Relaxed structures from a DFT study of the Σ49 (9-14)[11-2] symmetric tilt grain boundary in bcc Ta

They can include metastable forms and reference structures, such as a clean host or a free molecule. Learned potentials proposed many of the starting structures, and made any amorphous part.

One form of the boundary (Ta144), relaxed in r2SCAN:
144
Lattice="13.4919 6.6781 0 -2.6984 6.6781 0 0 0 24.5556" pbc="T T T"
Ta 4.419 4.688 0.002
Ta 8.502 8.442 0.184
Ta 3.026 1.639 0.273
Ta -0.97 5.348 0.558
Ta 7.158 5.371 0.56
Ta 3.058 9.036 0.948
Ta 11.189 9.051 0.894
Ta 9.865 6.046 1.194
Ta 1.686 6.004 1.325
Ta 5.81 9.711 1.526
Ta 0.366 2.993 1.598
Ta 4.396 6.707 1.909
Ta 12.548 6.696 1.883
Ta 8.525 10.404 2.222
Ta 3.042 3.701 2.313
Ta 7.179 7.437 2.498
Ta -0.982 7.391 2.585
Ta 5.767 4.366 2.81
Ta 11.21 11.081 2.906
Ta 9.897 8.099 3.186
Ta 1.711 8.029 3.32
Ta 8.514 5.037 3.504
Ta 0.315 5.121 3.624
Ta 4.421 8.85 3.776
Ta 12.557 8.765 4.011
Ta 11.262 5.758 4.191
Ta 1.689 2.752 4.566
Ta 5.681 6.42 4.627
Ta 7.083 9.356 4.65
Ta 2.719 5.677 4.767
Ta -2.193 6.424 4.962
Ta 4.491 3.382 5.158
Ta 9.948 10.045 5.233
Ta 8.62 7.08 5.399
Ta 7.077 4.5 6.026
Ta 0.428 7.513 6.018
Ta -0.478 4.322 6.192
Ta 3.657 8.06 6.249
Ta 11.206 7.734 6.346
Ta 7.295 11.399 6.4
Ta 0.4 1.676 7.053
Ta 2.382 3.639 7.115
Ta 4.48 5.454 7.057
Ta 6.483 7.428 7.072
Ta 9.932 12.12 7.111
Ta 8.674 9.235 7.549
Ta 1.807 6.297 7.956
Ta 5.425 9.831 8.013
Ta 5.026 2.666 8.197
Ta 9.052 6.403 8.227
Ta 11.36 9.701 8.294
Ta -1.213 5.755 8.486
Ta 6.436 5.292 9.031
Ta 2.45 1.64 9.096
Ta 4.484 7.472 9.268
Ta 9.096 11.49 9.547
Ta 0.708 3.834 9.562
Ta 3.546 4.648 9.605
Ta -0.381 0.996 9.703
Ta 7.254 8.223 9.659
Ta 6.434 10.86 10.295
Ta 10.416 7.215 10.49
Ta 2.184 7.085 10.589
Ta 6.374 3.268 10.847
Ta 11.773 10.096 10.907
Ta -0.41 6.319 11.145
Ta 7.8 6.293 11.37
Ta 3.641 2.665 11.504
Ta 9.065 9.428 11.565
Ta 4.996 5.719 11.8
Ta 10.442 12.439 11.842
Ta 0.945 2.014 12.07
Ta 6.374 8.668 12.28
Ta 2.291 4.915 12.462
Ta 7.767 11.717 12.551
Ta 3.635 7.985 12.837
Ta 11.763 8.008 12.835
Ta -0.395 4.305 13.172
Ta 7.736 4.32 13.226
Ta 0.929 7.31 13.472
Ta 9.108 7.353 13.603
Ta 4.983 3.646 13.804
Ta 10.428 10.363 13.876
Ta 6.398 6.65 14.187
Ta -1.755 6.661 14.161
Ta 2.268 2.953 14.5
Ta 7.751 9.655 14.591
Ta 3.615 5.92 14.776
Ta 11.775 5.965 14.863
Ta 5.026 8.991 15.088
Ta -0.417 2.275 15.184
Ta 0.896 5.258 15.464
Ta 9.083 5.327 15.598
Ta 2.279 8.319 15.782
Ta 10.479 8.235 15.902
Ta 6.373 4.506 16.054
Ta -1.763 4.591 16.289
Ta -0.469 7.598 16.469
Ta 9.104 10.605 16.843
Ta 3.71 4 16.928
Ta 5.113 6.936 16.905
Ta 8.074 7.679 17.044
Ta 12.986 6.933 17.239
Ta 6.302 9.974 17.436
Ta 0.845 3.311 17.511
Ta 2.174 6.276 17.677
Ta 10.365 5.843 18.296
Ta 3.716 8.856 18.304
Ta 7.137 5.296 18.527
Ta 11.272 9.034 18.47
Ta -0.412 5.623 18.624
Ta 3.498 1.957 18.678
Ta 4.311 5.928 19.35
Ta 6.314 7.902 19.335
Ta 10.393 11.681 19.33
Ta 0.861 1.236 19.389
Ta 8.411 9.717 19.393
Ta 2.119 4.121 19.827
Ta 8.987 7.059 20.234
Ta 5.369 3.525 20.291
Ta 1.741 6.953 20.505
Ta 5.768 10.69 20.474
Ta -0.567 3.655 20.571
Ta 12.006 7.601 20.764
Ta 4.358 8.065 21.309
Ta 8.343 11.716 21.374
Ta 6.309 5.884 21.546
Ta 1.697 1.866 21.824
Ta 10.085 9.523 21.84
Ta 3.539 5.133 21.937
Ta 7.248 8.709 21.883
Ta 11.175 12.36 21.981
Ta 4.359 2.497 22.573
Ta 0.377 6.141 22.768
Ta 8.609 6.271 22.867
Ta 4.419 10.088 23.125
Ta -0.979 3.261 23.185
Ta 11.203 7.038 23.423
Ta 2.994 7.063 23.648
Ta 1.728 3.928 23.843
Ta 7.153 10.692 23.782
Ta 0.351 0.918 24.12
Ta 5.797 7.637 24.077
Ta 9.849 11.342 24.348

One form of the boundary (Ta156), relaxed in r2SCAN:
156
Lattice="13.4919 6.6781 0 -2.6984 6.6781 0 0 0 26.3847" pbc="T T T"
Ta 2.743 4.533 0.116
Ta 8.086 11.039 0.126
Ta 1.329 1.462 0.369
Ta 6.754 8.229 0.377
Ta 10.805 11.754 0.532
Ta 5.396 5.237 0.829
Ta 9.444 8.783 0.989
Ta 4.077 2.169 1.112
Ta 0.026 5.806 1.215
Ta 8.085 5.83 1.388
Ta 12.106 9.452 1.563
Ta 4.081 9.636 1.79
Ta 10.76 6.517 1.939
Ta 2.711 6.526 2.081
Ta 1.336 3.492 2.291
Ta 6.78 10.178 2.433
Ta -0.034 0.381 2.582
Ta 5.434 7.243 2.809
Ta 9.454 10.865 2.984
Ta 4.021 4.212 3.157
Ta -0.029 7.848 3.26
Ta 8.095 7.913 3.383
Ta -1.348 4.78 3.543
Ta 6.735 4.942 3.839
Ta 10.786 8.467 3.994
Ta 2.718 8.556 4.002
Ta 9.453 5.656 4.246
Ta 1.305 5.485 4.256
Ta -0.046 2.529 4.471
Ta 5.4 9.39 4.886
Ta 3.986 6.313 5.095
Ta 8.17 9.933 5.313
Ta -1.392 6.805 5.414
Ta 11.924 6.079 5.627
Ta 2.348 3.109 5.776
Ta 5.02 3.961 5.92
Ta 6.774 6.905 5.863
Ta 10.968 10.41 5.938
Ta 1.344 7.557 6.084
Ta -0.01 4.663 6.704
Ta 9.404 5.165 6.838
Ta 9.686 8.014 6.776
Ta 3.777 8.319 7.019
Ta -0.475 1.706 7.057
Ta 2.57 5.399 7.468
Ta 6.966 4.344 7.658
Ta 6.609 8.963 7.687
Ta 11.098 12.408 7.88
Ta -0.334 7.665 8.023
Ta 8.999 10.607 8.048
Ta 5.005 6.357 8.521
Ta 4.358 3.286 8.705
Ta 7.973 6.737 8.718
Ta 1.227 3.398 8.846
Ta 11.104 6.625 8.859
Ta 11.751 9.696 9.043
Ta 2.253 7.268 9.516
Ta 6.412 11.004 9.541
Ta 4.352 9.069 9.684
Ta 0.22 1.005 9.906
Ta -0.137 5.624 9.877
Ta 9.316 8.739 10.096
Ta 6.271 5.045 10.507
Ta 10.523 11.658 10.545
Ta 2.658 1.826 10.726
Ta 2.94 4.675 10.789
Ta 6.736 8.002 10.86
Ta 8.09 10.896 11.48
Ta 4.222 7.071 11.626
Ta 11.766 7.3 11.644
Ta 0.028 3.566 11.701
Ta 9.094 6.448 11.788
Ta 5.179 2.739 11.937
Ta 5.354 10.144 12.15
Ta 1.424 6.594 12.251
Ta 10.732 9.652 12.469
Ta -1.345 6.051 12.678
Ta 6.7 5.868 13.093
Ta 2.707 2.317 13.318
Ta 8.051 8.824 13.308
Ta 4.04 5.128 13.57
Ta 9.464 11.895 13.562
Ta -0.011 1.603 13.725
Ta 5.398 8.119 14.021
Ta 1.349 4.574 14.181
Ta 6.717 11.187 14.304
Ta 10.767 7.551 14.408
Ta 2.708 7.526 14.58
Ta -1.312 3.904 14.755
Ta 6.712 3.72 14.982
Ta 0.034 6.839 15.132
Ta 8.082 6.831 15.274
Ta 9.457 9.865 15.483
Ta 4.014 3.178 15.625
Ta 10.827 12.975 15.775
Ta 5.36 6.113 16.001
Ta 1.339 2.491 16.176
Ta 6.772 9.145 16.349
Ta 10.823 5.508 16.452
Ta 2.698 5.444 16.575
Ta 12.141 8.576 16.735
Ta 4.059 8.414 17.032
Ta 8.075 4.801 17.195
Ta 0.008 4.889 17.187
Ta 1.341 7.7 17.438
Ta 9.489 7.872 17.448
Ta 10.839 10.828 17.664
Ta 5.393 3.966 18.079
Ta 6.808 7.043 18.288
Ta 2.624 3.424 18.506
Ta 12.186 6.552 18.606
Ta -1.131 7.278 18.82
Ta 8.446 10.247 18.968
Ta -0.175 2.946 19.131
Ta 4.02 6.451 19.056
Ta 5.774 9.396 19.112
Ta 9.45 5.799 19.277
Ta 10.803 8.694 19.897
Ta 1.107 5.343 19.968
Ta 1.389 8.191 20.031
Ta 7.017 5.037 20.211
Ta 11.268 11.65 20.249
Ta 8.223 7.957 20.661
Ta 4.184 4.393 20.879
Ta 3.828 9.012 20.851
Ta -0.304 0.948 21.072
Ta 1.795 2.749 21.24
Ta 11.128 5.691 21.215
Ta 5.789 6.999 21.713
Ta 2.821 6.619 21.91
Ta 6.436 10.071 21.897
Ta 9.567 9.958 22.039
Ta -0.31 6.732 22.052
Ta -0.957 3.66 22.235
Ta 4.382 2.352 22.734
Ta 8.54 6.088 22.709
Ta 6.442 4.287 22.877
Ta 10.93 7.732 23.07
Ta 10.574 12.351 23.098
Ta 1.477 4.618 23.288
Ta 0.271 1.698 23.737
Ta 4.522 8.311 23.7
Ta 8.135 11.53 23.918
Ta 7.853 8.682 23.981
Ta 4.057 5.354 24.052
Ta 2.704 2.46 24.672
Ta -0.972 6.057 24.836
Ta 6.571 6.285 24.818
Ta 10.766 9.79 24.893
Ta 1.7 6.908 24.981
Ta 5.615 10.617 25.129
Ta 5.44 3.213 25.342
Ta 9.37 6.763 25.443
Ta 0.062 3.704 25.661
Ta 12.139 7.305 25.87
Ta 4.093 7.488 26.285

One form of the boundary (Ta148), relaxed in r2SCAN:
148
Lattice="13.4919 6.6781 0 -2.6984 6.6781 0 0 0 25.2152" pbc="T T T"
Ta 2.408 4.873 0.021
Ta 6.448 8.527 0.227
Ta 1.059 1.844 0.349
Ta 10.517 12.196 0.635
Ta 5.086 5.581 0.656
Ta 9.195 9.236 0.865
Ta 3.736 2.572 0.963
Ta 7.797 6.204 1.157
Ta -0.27 6.229 1.348
Ta 11.911 9.908 1.608
Ta 6.443 3.198 1.677
Ta 10.512 6.846 1.891
Ta 2.348 6.984 1.987
Ta 6.434 10.677 2.11
Ta 1.078 3.93 2.424
Ta -0.222 0.901 2.607
Ta 3.717 4.608 2.936
Ta 7.668 8.243 2.991
Ta 9.074 11.169 3.03
Ta 4.728 7.517 3.159
Ta 2.528 1.598 3.35
Ta 6.517 5.229 3.526
Ta -1.539 5.181 3.637
Ta 10.616 8.896 3.794
Ta 5.159 2.695 4.399
Ta 9.084 6.331 4.408
Ta 1.555 6.177 4.569
Ta 5.67 9.907 4.611
Ta -0.277 2.877 4.758
Ta 12.002 6.533 4.79
Ta 2.422 3.528 5.425
Ta 6.485 7.294 5.441
Ta 1.156 0.588 5.482
Ta 4.404 5.483 5.494
Ta 8.484 9.262 5.451
Ta 10.68 11.058 5.945
Ta 3.816 8.142 6.353
Ta 7.433 11.671 6.402
Ta 7.046 4.509 6.58
Ta 11.034 8.224 6.603
Ta -0.121 4.872 6.661
Ta 0.795 7.607 6.849
Ta 8.436 7.127 7.417
Ta 4.475 3.487 7.477
Ta 6.496 9.308 7.647
Ta 2.721 5.684 7.927
Ta -2.414 6.674 7.909
Ta 5.563 6.488 8.002
Ta 1.627 2.845 8.061
Ta 9.253 10.061 8.05
Ta 11.126 6.018 8.68
Ta 12.41 9.08 8.842
Ta 4.23 8.938 9.004
Ta 8.406 5.107 9.254
Ta 0.29 5.278 9.259
Ta 1.617 8.172 9.49
Ta 9.794 8.128 9.747
Ta 5.682 4.511 9.913
Ta 11.071 11.278 9.914
Ta 1.658 0.929 10.192
Ta 7.027 7.549 10.234
Ta 2.966 3.87 10.42
Ta 8.371 10.511 10.674
Ta 4.357 6.776 10.863
Ta 12.479 6.882 10.911
Ta 0.292 3.17 11.172
Ta 5.677 9.826 11.279
Ta 1.636 6.165 11.498
Ta 9.735 6.157 11.639
Ta 2.993 9.165 11.846
Ta 11.093 9.198 11.953
Ta -1.066 5.523 12.208
Ta 7.055 5.475 12.26
Ta 2.964 1.839 12.474
Ta 8.386 8.483 12.629
Ta 4.345 4.83 12.835
Ta 9.735 11.512 12.957
Ta 0.276 1.16 13.243
Ta 5.708 7.775 13.263
Ta 1.598 4.12 13.472
Ta 7.058 10.784 13.571
Ta 2.996 7.153 13.764
Ta 11.063 7.128 13.956
Ta -1.117 3.449 14.216
Ta 4.35 10.158 14.285
Ta 0.282 6.511 14.498
Ta 8.446 6.372 14.594
Ta 4.36 2.68 14.718
Ta 9.715 9.426 15.031
Ta 11.015 12.455 15.215
Ta 7.076 8.749 15.543
Ta 1.72 2.187 15.637
Ta 3.125 5.113 15.599
Ta 6.066 5.839 15.767
Ta 8.266 11.758 15.958
Ta 4.276 8.127 16.134
Ta 12.333 8.175 16.244
Ta 0.178 4.46 16.401
Ta 1.709 7.025 17.015
Ta 5.635 10.662 17.007
Ta 5.123 3.449 17.218
Ta 9.238 7.18 17.177
Ta -1.209 6.824 17.398
Ta 11.07 10.479 17.366
Ta 4.309 6.062 18.049
Ta 8.371 9.829 18.032
Ta 2.31 4.094 18.058
Ta 6.39 7.873 18.101
Ta 9.638 12.769 18.09
Ta 0.113 2.298 18.553
Ta 3.361 1.685 19.01
Ta 6.978 5.214 18.961
Ta -0.24 5.132 19.21
Ta 3.747 8.848 19.188
Ta 10.914 8.485 19.269
Ta 9.998 5.75 19.457
Ta 2.358 6.229 20.024
Ta 6.319 9.87 20.084
Ta 4.297 4.048 20.255
Ta 13.208 6.682 20.517
Ta 8.073 7.673 20.535
Ta 5.231 6.868 20.61
Ta 1.54 3.295 20.658
Ta 9.166 10.512 20.669
Ta -0.333 7.339 21.288
Ta -1.617 4.276 21.449
Ta 6.563 4.419 21.612
Ta 10.503 8.079 21.867
Ta 2.387 8.25 21.862
Ta 9.177 5.185 22.098
Ta 0.999 5.228 22.355
Ta -0.277 2.078 22.522
Ta 5.112 8.845 22.52
Ta 3.767 5.807 22.842
Ta 9.136 12.427 22.799
Ta 7.827 9.486 23.028
Ta 2.422 2.845 23.282
Ta -1.686 6.475 23.518
Ta 6.436 6.581 23.47
Ta 10.502 10.187 23.78
Ta 5.117 3.53 23.886
Ta 9.157 7.191 24.106
Ta 1.058 7.199 24.247
Ta 7.8 4.192 24.453
Ta -0.299 4.158 24.561
Ta 11.86 7.833 24.816
Ta 3.739 7.882 24.868
Ta 7.83 11.517 25.082

One form of the boundary (Ta74), relaxed in r2SCAN:
74
Lattice="8.0951 0 0 -2.6984 6.6781 0 0 0 25.3307" pbc="T T T"
Ta 3.373 1.67 0.174
Ta -0.668 5.345 0.492
Ta 6.066 2.358 0.88
Ta 2.025 6.021 1.204
Ta 0.721 3.038 1.447
Ta 4.725 6.656 1.857
Ta 3.376 3.71 2.268
Ta 2.056 0.727 2.456
Ta 6.081 4.401 2.811
Ta 4.743 1.343 3.244
Ta 0.731 5.087 3.48
Ta -0.615 2.121 3.638
Ta 3.326 5.725 4.452
Ta 1.988 2.639 4.617
Ta -1.938 6.461 4.707
Ta 4.655 3.333 5.085
Ta 3.702 0.493 5.825
Ta -0.234 4.358 5.892
Ta 6.581 1.631 6.037
Ta 5.232 4.97 6.976
Ta 1.115 1.019 7.121
Ta 2.353 3.833 7.188
Ta 3.306 6.672 7.928
Ta -0.589 3.122 8.306
Ta 0.638 5.978 8.396
Ta 4.675 2.386 8.561
Ta -1.964 5.46 9.376
Ta 2.08 1.748 9.533
Ta 3.394 4.682 9.77
Ta 7.43 1.062 10.202
Ta 0.707 4.066 10.557
Ta 4.725 0.371 10.745
Ta 6.075 3.316 11.156
Ta -0.628 6.377 11.566
Ta 3.374 2.682 11.809
Ta 4.716 5.697 12.134
Ta 0.681 2.006 12.522
Ta 2.024 5.009 12.839
Ta 6.065 1.333 13.157
Ta -0.669 4.32 13.545
Ta 3.372 0.657 13.87
Ta 4.676 3.64 14.112
Ta 0.671 0.023 14.523
Ta 2.021 2.968 14.934
Ta 3.341 5.951 15.121
Ta -0.684 2.277 15.477
Ta 0.654 5.335 15.909
Ta 4.666 1.591 16.145
Ta 6.012 4.558 16.303
Ta 2.071 0.953 17.118
Ta 3.409 4.039 17.282
Ta 7.335 0.217 17.372
Ta 0.741 3.345 17.751
Ta 1.694 6.185 18.49
Ta 5.631 2.32 18.558
Ta -1.185 5.047 18.703
Ta 0.165 1.708 19.641
Ta 4.282 5.659 19.786
Ta 3.044 2.846 19.854
Ta 2.09 0.006 20.593
Ta 5.986 3.556 20.972
Ta 4.758 0.7 21.062
Ta 0.722 4.292 21.226
Ta 7.361 1.219 22.041
Ta 3.316 4.93 22.199
Ta 2.003 1.996 22.435
Ta -2.033 5.616 22.867
Ta 4.69 2.612 23.223
Ta 0.672 6.307 23.41
Ta -0.678 3.362 23.821
Ta 6.025 0.301 24.232
Ta 2.022 3.996 24.474
Ta 0.68 0.981 24.799
Ta 4.716 4.672 25.187

One form of the boundary (Ta72), relaxed in r2SCAN:
72
Lattice="8.0951 0 0 -2.6984 6.6781 0 0 0 24.5912" pbc="T T T"
Ta 5.774 5.299 0.224
Ta 4.414 2.314 0.501
Ta 0.362 5.982 0.912
Ta -0.967 2.975 1.238
Ta 3.106 6.666 1.471
Ta 1.714 3.622 1.882
Ta 0.366 0.656 2.299
Ta 4.457 4.405 2.489
Ta 3.031 1.354 2.873
Ta -0.952 5.033 3.304
Ta 5.762 2.087 3.459
Ta 1.771 5.811 3.649
Ta 0.217 2.502 4.509
Ta 4.402 6.292 4.648
Ta 3.068 3.359 4.675
Ta 1.871 0.46 5.39
Ta 6.215 4.258 5.824
Ta 4.911 1.385 5.897
Ta 0.951 5.021 5.918
Ta 3.773 3.96 7.076
Ta 7.798 0.233 7.205
Ta 1.079 2.893 7.42
Ta 2.409 6.2 7.937
Ta 6.383 2.506 8.167
Ta -0.392 5.457 8.347
Ta 3.697 1.723 8.836
Ta 5.098 4.778 9.226
Ta 0.975 1.085 9.522
Ta 2.35 4.076 9.828
Ta 6.383 0.437 10.197
Ta -0.344 3.423 10.454
Ta 0.985 6.408 10.806
Ta 5.052 2.732 11.21
Ta -1.7 5.724 11.49
Ta 2.34 2.063 11.804
Ta 3.7 5.052 12.2
Ta -0.378 1.379 12.519
Ta 0.983 4.364 12.797
Ta 5.034 0.696 13.207
Ta 6.364 3.703 13.534
Ta 2.291 0.012 13.766
Ta 3.683 3.056 14.178
Ta 5.03 6.022 14.595
Ta 0.94 2.273 14.785
Ta 2.365 5.324 15.169
Ta 6.349 1.645 15.6
Ta -0.366 4.591 15.755
Ta 3.626 0.867 15.944
Ta 5.179 4.176 16.805
Ta 0.995 0.386 16.944
Ta 2.329 3.319 16.971
Ta 3.525 6.218 17.685
Ta -0.818 2.42 18.12
Ta 4.446 1.658 18.214
Ta 0.486 5.294 18.193
Ta 1.624 2.718 19.372
Ta -2.402 6.445 19.501
Ta 4.318 3.785 19.715
Ta 2.987 0.478 20.232
Ta -0.986 4.172 20.462
Ta 5.788 1.222 20.643
Ta 1.7 4.956 21.132
Ta 0.298 1.901 21.522
Ta 4.422 5.594 21.818
Ta 3.047 2.602 22.123
Ta -0.986 6.242 22.493
Ta 5.741 3.255 22.749
Ta 4.412 0.271 23.102
Ta 0.345 3.946 23.506
Ta 7.096 0.954 23.786
Ta 3.057 4.615 24.099
Ta 1.696 1.626 24.496

One form of the boundary (Ta74), relaxed in r2SCAN:
74
Lattice="8.0951 0 0 -2.6984 6.6781 0 0 0 25.238" pbc="T T T"
Ta 4.204 2.109 0.2
Ta 0.177 5.796 0.52
Ta 6.911 2.795 0.886
Ta 2.874 6.474 1.203
Ta 1.552 3.452 1.517
Ta 0.143 0.471 1.908
Ta 4.24 4.182 2.213
Ta 2.865 1.175 2.495
Ta -1.146 4.827 2.829
Ta 5.568 1.814 3.228
Ta 1.504 5.581 3.477
Ta 0.178 2.532 3.868
Ta 2.86 3.228 4.448
Ta 4.055 6.125 4.501
Ta 1.553 0.179 4.786
Ta 5.795 3.885 5.086
Ta 4.147 1.017 5.694
Ta 0.669 4.66 5.967
Ta 6.927 1.591 6.199
Ta 1.677 2.11 6.909
Ta 3.937 3.868 6.955
Ta -2.342 6.097 7.049
Ta 2.752 6.272 7.7
Ta -1.064 3.315 8.128
Ta 0.03 5.953 8.348
Ta 4.073 1.86 8.774
Ta 5.149 4.932 9.378
Ta 1.148 1.314 9.511
Ta 2.336 4.138 9.502
Ta 6.591 0.678 10.1
Ta -0.163 3.649 10.61
Ta 1.237 6.595 10.772
Ta 5.244 2.894 11.193
Ta -1.494 5.965 11.557
Ta 2.542 2.259 11.778
Ta 3.865 5.226 12.105
Ta -0.145 1.532 12.501
Ta 1.193 4.569 12.819
Ta 5.22 0.882 13.139
Ta -1.514 3.883 13.505
Ta 2.523 0.204 13.822
Ta 3.845 3.226 14.136
Ta 5.254 6.208 14.527
Ta 1.157 2.496 14.832
Ta 2.532 5.503 15.114
Ta 6.542 1.851 15.448
Ta -0.172 4.864 15.847
Ta 3.893 1.097 16.096
Ta 5.219 4.147 16.487
Ta 1.342 0.553 17.12
Ta 2.537 3.45 17.067
Ta 3.843 6.499 17.405
Ta -0.399 2.793 17.705
Ta 1.25 5.661 18.313
Ta 4.727 2.018 18.586
Ta -1.531 5.087 18.818
Ta 3.719 4.568 19.528
Ta 1.46 2.81 19.574
Ta 7.739 0.581 19.668
Ta 2.645 0.406 20.319
Ta 6.461 3.363 20.747
Ta 5.367 0.725 20.967
Ta 1.324 4.818 21.393
Ta 0.247 1.746 21.997
Ta 3.061 2.54 22.121
Ta 4.248 5.364 22.13
Ta -1.194 6 22.719
Ta 5.56 3.029 23.229
Ta 4.159 0.084 23.391
Ta 0.153 3.784 23.812
Ta 6.891 0.713 24.176
Ta 2.855 4.419 24.397
Ta 1.532 1.452 24.724
Ta 5.541 5.146 25.12

One form of the boundary (Ta158), relaxed in r2SCAN:
158
Lattice="13.4919 6.6781 0 -2.6984 6.6781 0 0 0 26.7896" pbc="T T T"
Ta 2.436 4.667 0.104
Ta 7.863 11.015 0.083
Ta 6.585 8.2 0.276
Ta 1.007 1.608 0.569
Ta 5.15 5.236 0.718
Ta 10.543 11.765 0.659
Ta 9.233 8.747 0.944
Ta 3.829 2.19 1.034
Ta 7.858 5.802 1.297
Ta -0.225 5.909 1.472
Ta 11.855 9.504 1.706
Ta 3.798 9.64 1.703
Ta 10.537 6.49 1.984
Ta 2.495 6.591 2.077
Ta 1.105 3.593 2.411
Ta 6.504 10.187 2.361
Ta 13.208 7.128 2.729
Ta 5.177 7.245 2.675
Ta 9.204 10.849 3.003
Ta 3.801 4.239 3.102
Ta 7.846 7.849 3.344
Ta 2.489 1.309 3.378
Ta -1.622 4.873 3.708
Ta 6.475 4.92 3.724
Ta 10.523 8.512 3.999
Ta 2.498 8.637 4.017
Ta 9.21 5.488 4.315
Ta 1.12 5.547 4.355
Ta -0.267 2.617 4.592
Ta 5.138 9.315 4.737
Ta 3.778 6.324 5.05
Ta 11.92 6.31 5.115
Ta 7.855 9.896 5.312
Ta -1.462 6.912 5.547
Ta 2.312 3.228 5.825
Ta 6.365 6.889 5.757
Ta 5.027 4.046 6.036
Ta 10.637 10.452 6.088
Ta 8.946 7.589 6.159
Ta 1.288 7.667 6.193
Ta -0.142 4.825 6.832
Ta 3.755 8.383 7.067
Ta -0.081 1.981 7.161
Ta 10.311 5.171 7.182
Ta 7.352 4.541 7.359
Ta 2.557 5.481 7.528
Ta 6.51 8.882 7.667
Ta 10.993 7.889 7.757
Ta 10.687 12.51 7.923
Ta -0.349 7.682 8.185
Ta 5.088 6.347 8.533
Ta 9.01 9.934 8.653
Ta 4.447 3.349 8.787
Ta 8.376 6.835 8.825
Ta 1.385 3.502 9.019
Ta 11.955 10.139 9.021
Ta 2.311 7.314 9.62
Ta 6.42 10.882 9.648
Ta 4.409 9.116 9.676
Ta 11.145 6.012 9.765
Ta -0.073 1.139 10.02
Ta -0.065 5.7 10.019
Ta 6.427 5.114 10.507
Ta 10.115 8.53 10.637
Ta 7.008 8.113 10.808
Ta 2.619 1.802 10.88
Ta 3.068 4.699 10.921
Ta 10.82 11.653 10.914
Ta 4.405 7.121 11.677
Ta 8.327 10.677 11.713
Ta 9.076 6.213 11.833
Ta 5.291 2.763 11.928
Ta 0.255 3.623 11.883
Ta 5.452 10.09 12.221
Ta 11.894 6.961 12.287
Ta 1.602 6.64 12.381
Ta 11.125 9.608 12.879
Ta -1.099 6.043 12.993
Ta 6.834 5.849 13.209
Ta 2.931 2.341 13.477
Ta 8.358 8.689 13.498
Ta 4.209 5.156 13.67
Ta 9.787 11.748 13.964
Ta 0.251 1.591 14.053
Ta 5.644 8.121 14.112
Ta 1.56 4.609 14.339
Ta 6.964 11.167 14.429
Ta 2.936 7.554 14.692
Ta 11.018 7.448 14.867
Ta 6.996 3.716 15.098
Ta -1.061 3.853 15.101
Ta 0.257 6.866 15.379
Ta 8.298 6.765 15.472
Ta 4.29 3.169 15.756
Ta 9.688 9.764 15.806
Ta 5.616 6.111 16.07
Ta -2.415 6.229 16.124
Ta 1.589 2.507 16.397
Ta 6.992 9.117 16.497
Ta 2.947 5.507 16.739
Ta 8.304 12.047 16.773
Ta 4.318 8.436 17.119
Ta 12.415 8.483 17.103
Ta 8.295 4.719 17.412
Ta 0.271 4.844 17.394
Ta 9.673 7.809 17.75
Ta 1.583 7.868 17.71
Ta 11.06 10.74 17.987
Ta 5.655 4.041 18.132
Ta 7.016 7.032 18.445
Ta -1.127 7.046 18.509
Ta 2.938 3.46 18.707
Ta 12.255 6.444 18.942
Ta 4.428 6.467 19.152
Ta 8.482 10.129 19.22
Ta 5.766 9.31 19.431
Ta 0.157 2.904 19.482
Ta 9.506 5.689 19.588
Ta 1.847 5.768 19.554
Ta 10.936 8.531 20.227
Ta 7.039 4.973 20.462
Ta 0.483 8.185 20.577
Ta 10.875 11.376 20.556
Ta 3.441 8.816 20.754
Ta 8.237 7.876 20.923
Ta 4.284 4.474 21.062
Ta -0.199 5.467 21.151
Ta 0.107 0.846 21.317
Ta 11.143 5.674 21.58
Ta 5.706 7.01 21.927
Ta 1.783 3.422 22.048
Ta 2.418 6.521 22.22
Ta 6.347 10.007 22.182
Ta -1.161 3.217 22.415
Ta 9.408 9.854 22.414
Ta 4.373 2.475 23.043
Ta 8.483 6.042 23.015
Ta 6.384 4.241 23.07
Ta -0.351 7.344 23.16
Ta 10.858 7.656 23.414
Ta 10.867 12.218 23.414
Ta 4.367 8.243 23.902
Ta 0.678 4.827 24.032
Ta 3.785 5.244 24.203
Ta -0.026 1.703 24.309
Ta 7.725 8.658 24.316
Ta 8.175 11.554 24.275
Ta 2.466 2.679 25.108
Ta 6.388 6.235 25.072
Ta 1.717 7.144 25.228
Ta 10.538 9.733 25.278
Ta 5.503 10.593 25.323
Ta 5.341 3.266 25.616
Ta -1.101 6.395 25.682
Ta 9.192 6.716 25.776
Ta -0.332 3.748 26.274
Ta 11.892 7.313 26.388
Ta 3.959 7.508 26.604
